Relaxed crystal structures

TmSbO4 (P-1), relaxed in r2SCAN:
{"group": "P-1", "cell": {"a": 5.28, "b": 7.414, "c": 7.525, "alpha": 81.5, "beta": 87.79, "gamma": 89.61}, "sites": [["Tm", "2i", 0.2125, 0.3894, 0.343], ["Tm", "2i", 0.2625, 0.8845, 0.3691], ["Sb", "2i", 0.2393, 0.3065, 0.8356], ["Sb", "2i", 0.2764, 0.8096, 0.8355], ["O", "2i", 0.0072, 0.8845, 0.6686], ["O", "2i", 0.0408, 0.3263, 0.6121], ["O", "2i", 0.0884, 0.8119, 0.0666], ["O", "2i", 0.1248, 0.5628, 0.8305], ["O", "2i", 0.3962, 0.0616, 0.8259], ["O", "2i", 0.3992, 0.3065, 0.0698], ["O", "2i", 0.4633, 0.6193, 0.3135], ["O", "2i", 0.4929, 0.8226, 0.6089]]}

ZrSbO4 (P-1), relaxed in r2SCAN:
{"group": "P-1", "cell": {"a": 5.309, "b": 7.715, "c": 7.607, "alpha": 97.08, "beta": 89.2, "gamma": 94.36}, "sites": [["Sb", "2i", 0.2191, 0.3188, 0.1961], ["Sb", "2i", 0.2292, 0.8783, 0.158], ["Zr", "2i", 0.2682, 0.363, 0.7006], ["Zr", "2i", 0.3172, 0.8414, 0.6037], ["O", "2i", 0.008, 0.0919, 0.2313], ["O", "2i", 0.0663, 0.7935, 0.3852], ["O", "2i", 0.132, 0.2936, 0.9428], ["O", "2i", 0.1018, 0.5953, 0.6982], ["O", "2i", 0.4568, 0.1033, 0.6444], ["O", "2i", 0.3872, 0.3336, 0.438], ["O", "2i", 0.3951, 0.5467, 0.1863], ["O", "2i", 0.5172, 0.8462, 0.8462]]}

BiTiO4 (P-1), relaxed in r2SCAN:
{"group": "P-1", "cell": {"a": 5.279, "b": 7.565, "c": 7.459, "alpha": 100.31, "beta": 91.96, "gamma": 91.94}, "sites": [["Bi", "2i", 0.2209, 0.3644, 0.191], ["Bi", "2i", 0.2591, 0.8662, 0.1387], ["Ti", "2i", 0.2352, 0.3174, 0.6686], ["Ti", "2i", 0.2771, 0.8274, 0.647], ["O", "2i", -0.0124, 0.124, 0.1852], ["O", "2i", 0.0822, 0.7924, 0.4281], ["O", "2i", 0.0931, 0.3242, 0.9166], ["O", "2i", 0.1193, 0.5554, 0.6797], ["O", "2i", 0.3672, 0.0661, 0.6721], ["O", "2i", 0.4055, 0.3075, 0.4418], ["O", "2i", 0.4337, 0.5987, 0.1931], ["O", "2i", 0.4929, 0.8152, 0.8837]]}

TiSbO4 (P-1), relaxed in r2SCAN:
{"group": "P-1", "cell": {"a": 5.192, "b": 7.481, "c": 7.302, "alpha": 98.63, "beta": 92.24, "gamma": 92.61}, "sites": [["Sb", "2i", 0.2247, 0.3505, 0.1935], ["Sb", "2i", 0.2619, 0.8354, 0.1464], ["Ti", "2i", 0.2299, 0.3273, 0.6705], ["Ti", "2i", 0.2768, 0.8351, 0.6542], ["O", "2i", 0.007, 0.1252, 0.2068], ["O", "2i", 0.0918, 0.7959, 0.4128], ["O", "2i", 0.1023, 0.3248, 0.9306], ["O", "2i", 0.0918, 0.5557, 0.6864], ["O", "2i", 0.3825, 0.0757, 0.6799], ["O", "2i", 0.3954, 0.317, 0.4403], ["O", "2i", 0.4151, 0.5873, 0.1939], ["O", "2i", 0.4798, 0.7934, 0.8797]]}
